Relaxed structures: amorphous Al61Mg23Ca16 oxynitride with 47% N

A learned potential made each cell by melting and quenching, and DFT then relaxed it at 0 K.

A cell of the glass, with its volume free (Al30Ca7Mg11N24O27), relaxed in r2SCAN+rVV10:
99
Lattice="10.6197 0 0 0 10.6197 0 0 0 10.6197" pbc="T T T"
O 3.09 2.545 0.107
Ca 1.311 9.273 0.244
Al 8.377 9.266 0.301
N 4.615 9.511 0.612
Al 9.08 1.268 0.67
O 10.185 5.242 0.655
Al 7.419 3.888 0.793
Al 3.523 6.199 0.842
N 8.646 7.654 1.031
N 5.903 2.926 1.169
Al 10.47 3.493 1.162
Ca 5.983 0.579 1.503
O 2.455 7.604 1.477
N 8.752 2.818 1.727
N 8.26 10.533 1.701
Al 9.372 6.237 1.94
Ca 6.346 7.061 1.898
Mg 2.386 1.729 1.958
Al 3.542 9.017 1.995
O 2.289 10.311 2.113
N 7.756 5.292 2.2
N 4.029 5.17 2.347
N 1.011 3.293 2.633
Al 5.068 3.623 2.586
Mg 8.927 8.758 2.836
Al 8.142 3.794 3.17
Al 2.55 4.217 3.249
O 10.266 7.104 3.185
N 3.694 2.599 3.374
Mg 1.535 7.604 3.436
N 4.35 8.123 3.419
Mg 8.028 0.669 3.691
O 7.235 8.157 3.776
O 6.456 3.531 3.901
Al 4.021 6.329 3.853
Al 0.017 3.061 4.177
N 5.9 0.292 4.258
N 2.268 5.814 4.296
Al 5.722 8.976 4.255
N 9.321 4.344 4.522
O 9.053 9.82 4.514
Al 4.499 1.515 4.589
Ca 7.438 6.011 4.661
O 9.205 1.873 4.821
Mg 10.394 6.023 4.882
O 5.218 5.687 4.989
Al 5.738 4.092 5.484
O 1.188 8.16 5.537
Al 8.145 8.728 5.537
O 1.092 2.737 5.586
Ca 10.524 0.266 5.697
O 8.879 7.139 5.732
O 4.71 2.776 5.986
Al 8.669 3.263 5.954
Al 2.109 6.584 5.974
O 3.853 0.445 6.056
N 6.231 8.809 6.135
Al 5.706 10.611 6.188
Mg 2.878 2.324 6.607
N 7.148 4.084 6.64
O 3.504 7.304 6.723
N 0.775 5.694 6.828
Mg 10.308 7.464 7.027
Al 0.706 3.877 7.051
O 6.757 0.888 7.237
Al 5.082 7.766 7.204
O 9.051 9.177 7.216
Ca 2.515 9.284 7.313
N 9.573 3.421 7.603
Mg 5.85 2.676 7.786
O 0 0.701 7.93
Al 8.24 4.716 8.075
O 6.137 6.669 8.059
Mg 7.704 7.893 8.059
N 1.951 3.178 8.171
O 9.027 6.398 8.409
O 0.699 8.383 8.538
O 4.541 8.984 8.516
Al 10.14 9.73 8.52
Al 9.747 2.045 8.827
Al 6.908 0.348 8.948
N 4.756 3.961 9.014
Ca 0.703 6.075 9.246
O 2.437 10.534 9.333
Al 2.991 3.972 9.402
Al 5.744 5.445 9.368
N 5.343 1.127 9.49
Mg 1.685 1.673 9.51
O 8.244 1.362 9.581
N 7.115 9.197 9.561
N 7.43 4.642 9.739
Al 4.128 10.429 9.692
Al 5.458 8.365 10.012
O 9.873 9.924 10.221
Al 4.876 2.663 10.336
O 2.487 5.395 10.282
Mg 8.536 6.204 10.276
N 10.604 2.148 10.502
N 5.112 6.678 10.606

A cell of the glass, with its volume free (Al28Ca8Mg12N24O26), relaxed in r2SCAN+rVV10:
98
Lattice="10.4816 0 0 0 10.4816 0 0 0 10.4816" pbc="T T T"
O 0.787 2.917 0.111
Al 1.494 6.203 0.098
O 1.282 0.02 0.56
O 4.363 4.206 0.698
N 9.246 8.537 0.704
Al 2.511 9.137 0.865
Al 2.628 3.354 1.023
Ca 7.333 9.917 1
Mg 5.897 2.91 1.184
Al 8.463 3.329 1.228
Al 5.499 5.726 1.164
O 1.951 4.977 1.318
N 1.601 7.609 1.263
N 7.14 4.706 1.427
N 8.068 1.592 1.521
Mg 8.062 6.751 1.508
N 6.174 7.666 1.521
Al 0.004 8.162 2.033
Ca 0.209 1.294 2.236
Mg 0.159 5.16 2.165
O 3.508 9.63 2.224
O 9.681 3.532 2.552
O 2.372 2.604 2.676
Mg 2.687 6.258 2.674
O 9.592 6.687 2.893
Al 7.192 1.444 3.073
O 5.813 2.573 3.114
N 4.73 5.984 3.175
O 10.461 9.594 3.167
O 6.573 10.32 3.225
Ca 4.146 1.057 3.319
Al 5.801 7.581 3.305
Mg 6.149 4.464 3.65
Al 3.288 8.784 3.719
O 1.337 5.068 3.897
N 1.874 7.74 4.09
Al 1.781 3.398 4.151
Al 9.275 3.08 4.266
Ca 8.449 9.623 4.303
N 7.33 7.401 4.416
O 8.292 1.582 4.468
Al 8.789 6.297 4.52
Al 0.999 9.281 4.617
O 2.563 10.274 4.612
O 0.393 2.41 4.711
N 4.775 8.573 4.756
N 8.409 4.48 5.064
Al 1.29 6.388 5.113
Mg 4.418 6.089 5.39
O 2.82 3.312 5.55
O 5.532 4.196 5.627
Al 6.338 8.227 5.756
N 4.604 1.142 5.943
N 10.086 6.541 5.94
Al 3.953 9.902 5.9
Mg 6.624 0.955 5.983
N 0.108 9.691 6.114
Al 4.424 2.925 6.243
Ca 1.938 1.329 6.316
O 2.54 6.086 6.373
Al 7.122 3.935 6.473
N 7.327 9.597 6.496
Al 9.335 4.988 6.791
Mg 9.325 8.246 6.846
Ca 9.504 1.185 6.904
O 5.615 7.053 6.882
N 7.517 2.299 7.138
N 3.027 9.459 7.366
Mg 2.306 4.397 7.454
N 0.264 4.268 7.713
N 7.715 5.116 7.725
Al 1.228 9.545 7.658
Mg 0.845 6.394 7.81
O 3.952 3.484 7.869
Al 6.8 6.61 8.178
Ca 3.713 7.333 8.198
Al 7.434 9.471 8.348
N 0.827 0.717 8.418
N 8.183 7.809 8.489
O 0.383 8.205 8.603
Ca 4.308 0.249 8.98
Al 7.6 2.036 8.953
O 8.373 0.369 9.056
O 2.272 5.867 9.057
Al 4.42 3.211 9.544
Al 10.288 4.066 9.492
O 6.103 9.441 9.511
Mg 7.067 4.545 9.64
N 6.083 2.598 9.704
N 5.675 6.318 9.677
Al 9.494 7.443 9.722
Al 1.579 1.444 9.892
O 8.716 3.283 9.869
Mg 10.093 10.076 9.888
O 3.743 8.697 10.151
N 3.251 2.013 10.292
N 10.14 5.771 10.331
Al 5.405 8.032 10.397

A cell of the glass, with its volume free (Al31Ca8Mg11N25O28), relaxed in r2SCAN+rVV10:
103
Lattice="10.7634 0 0 0 10.7634 0 0 0 10.7634" pbc="T T T"
Mg 0.089 0.006 0.139
Mg 2.903 0.637 0.418
O 5.616 6.215 0.355
Ca 9.144 7.241 0.477
O 0.394 1.935 0.573
Ca 3.383 6.431 0.627
O 4.764 0.582 1.007
Mg 4.902 2.709 0.966
Al 8.578 3.799 1.011
Al 6.323 7.805 1.048
Ca 1.753 3.66 1.084
O 6.711 3.792 1.198
O 9.651 5.176 1.236
Mg 7.86 1.037 1.59
N 1.58 9.126 1.559
N 9.652 10.744 1.875
Al 6.222 5.346 2.008
O 7.406 6.743 1.996
Al 10.519 1.636 2.213
N 1.58 5.721 2.179
N 5.234 8.698 2.199
O 3.658 3.437 2.284
N 8.978 2.621 2.403
Al 10.656 9.356 2.413
Al 5.126 10.457 2.508
Al 10.519 5.67 2.712
Al 1.591 7.471 2.693
O 4.736 6.001 2.789
N 10.389 7.582 2.976
O 6.538 0.67 3.051
O 1.293 1.726 3.108
Mg 3.16 5.021 3.303
Mg 2.329 9.822 3.327
Mg 3.247 2.024 3.493
Al 4.722 7.588 3.618
O 3.832 0.155 3.669
O 6.86 4.709 3.655
Al 8.388 3.637 3.812
O 9.542 4.963 4.017
N 2.863 7.921 4.038
Ca 7.987 6.73 4.142
O 0.453 9.839 4.125
Ca 8.604 0.198 4.172
Al 6.051 1.297 4.7
O 4.748 2.544 4.705
Al 10.442 8.319 4.768
Al 5.993 3.871 4.976
N 7.441 2.616 5.057
O 2.75 5.165 5.107
N 5.794 7.58 5.224
N 8.724 8.802 5.261
Ca 0.835 1.154 5.396
Al 2.297 6.796 5.53
O 0.581 7.223 5.737
N 6.106 10.555 5.705
Al 6.941 8.902 5.842
Ca 3.89 9.473 5.875
N 9.49 0.884 6.188
O 1.364 3.082 6.199
Mg 3.302 3.646 6.186
N 5.327 4.602 6.46
Al 8.393 2.252 6.628
Al 5.103 6.467 6.648
Al 9.162 9.949 6.754
O 2.15 0.151 7.019
N 3.361 7.197 6.98
O 9.34 3.806 7.377
Al 0.46 3.924 7.384
O 10.656 9.385 7.44
Al 6.319 0.074 7.529
Al 5.585 3.22 7.723
N 6.963 1.813 7.788
N 7.654 9.398 7.764
N 3.895 2.387 7.862
O 1.066 5.491 7.871
Ca 10.584 7.286 7.95
Al 0.799 10.626 8.224
Al 3.365 0.629 8.281
Al 2.593 6.214 8.438
N 5.733 6.966 8.353
N 4.812 10.272 8.492
Mg 4.114 8.317 8.625
Al 8.347 4.652 8.762
Al 7.231 7.828 8.829
O 8.582 6.438 8.928
O 1.07 3.118 8.952
Al 2.967 3.294 9.141
N 6.546 4.083 9.092
O 10.124 0.706 9.158
N 3.591 4.987 9.421
Al 5.415 5.506 9.447
Al 7.369 2.399 9.498
N 2.447 7.565 9.661
Mg 8.572 10.08 9.668
N 1.945 10.577 9.673
Al 10.458 2.365 9.752
N 8.929 3.32 10.015
O 10.442 8.881 10.246
Mg 5.802 10.342 10.341
Al 1.534 8.844 10.427
O 7.301 0.92 10.486
N 7.22 8.695 10.498
O 3.238 2.443 10.642

A cell of the glass, with its volume free (Al31Ca8Mg11N25O28), relaxed in r2SCAN+rVV10:
103
Lattice="10.8091 0 0 0 10.8091 0 0 0 10.8091" pbc="T T T"
Al 7.55 0.649 0.256
N 5.253 4.803 0.254
O 6.443 1.854 0.798
O 1.173 7.834 0.777
Al 9.806 3.827 0.99
O 8.129 4.417 0.957
Ca 9.129 8.274 1.039
Al 3.679 4.246 1.104
O 4.002 2.57 1.432
Al 2.779 7.058 1.435
N 8.587 10.514 1.401
Al 10.212 0.51 1.519
Ca 2.414 0.903 1.502
Ca 5.65 7.212 1.505
O 10.761 5.121 1.761
O 10.014 2.302 1.913
O 2.93 5.404 2.15
Al 5.504 1.966 2.271
Al 1.075 8.582 2.432
O 7.513 8.04 2.499
N 0.619 10.339 2.615
Mg 7.331 4.385 2.681
O 5.755 0.319 2.939
N 2.794 8.068 2.911
Mg 7.391 10.026 2.989
O 10.476 7.648 3.087
Al 10.394 5.851 3.351
N 6.143 3.087 3.538
O 5.991 5.986 3.467
Al 7.668 6.772 3.742
N 3.06 0.901 3.776
N 8.744 5.278 3.876
Ca 9.846 2.198 4.125
Mg 2.613 5.377 4.099
Al 1.614 10.701 4.233
Al 4.569 10.731 4.172
O 8.28 0.288 4.568
Al 5.412 4.358 4.633
Al 3.281 8.265 4.646
Ca 9.982 9.371 4.591
O 0.727 5.552 4.727
Mg 6.727 1.712 4.824
N 4.951 9.057 4.938
O 0.259 0.607 5.061
O 7.628 7.882 5.07
Al 3.385 2.058 5.191
N 3.66 3.927 5.229
Mg 5.641 7.061 5.359
N 1.924 9.229 5.431
O 3.477 6.652 5.487
N 5.09 0.985 5.709
O 0.258 2.944 5.818
Mg 8.242 4.519 5.782
N 6.346 5.116 5.968
Al 8.471 0.558 6.342
O 7.984 2.277 6.324
Al 0.446 4.583 6.264
Al 5.568 10.044 6.403
N 2.521 1.146 6.727
Al 0.64 1.432 6.661
Al 3.457 5.204 6.747
Ca 1.111 7.325 6.696
Al 8.004 8.305 6.685
O 9.805 8.365 6.72
O 9.686 4.91 7.048
Al 2.529 10.003 7.037
N 7.341 10.072 7.056
O 9.972 0.225 7.23
Al 4.264 1.161 7.372
N 1.732 5.103 7.456
Al 6.354 5.528 7.712
N 7.087 7.282 7.835
N 4.324 10.01 7.807
Al 10.355 9.468 8.021
N 4.566 5.77 8.135
Mg 7.135 2.502 8.258
O 0.663 1.885 8.445
N 1.329 9.37 8.39
N 5.2 1.759 8.78
Al 9.291 4.767 8.78
Al 7.752 10.364 8.842
Mg 1.505 3.635 8.875
N 7.436 4.488 8.873
Ca 5.176 8.042 8.938
Al 8.235 7.351 9.217
O 8.979 9.056 9.221
Mg 1.635 0.424 9.406
N 8.374 1.194 9.444
O 9.683 6.413 9.432
Al 4.754 0.081 9.558
Al 10.102 1.883 9.636
Al 4.011 5.593 9.83
N 10.323 3.726 9.98
O 6.399 10.168 10.025
Mg 2.392 8.816 10.178
Mg 5.22 2.795 10.441
O 2.698 4.386 10.351
Ca 0.726 5.84 10.54
N 3.245 10.658 10.505
Al 7.018 5.078 10.577
O 7.248 6.934 10.643
N 3.687 7.234 10.659
O 0.252 0.82 10.776
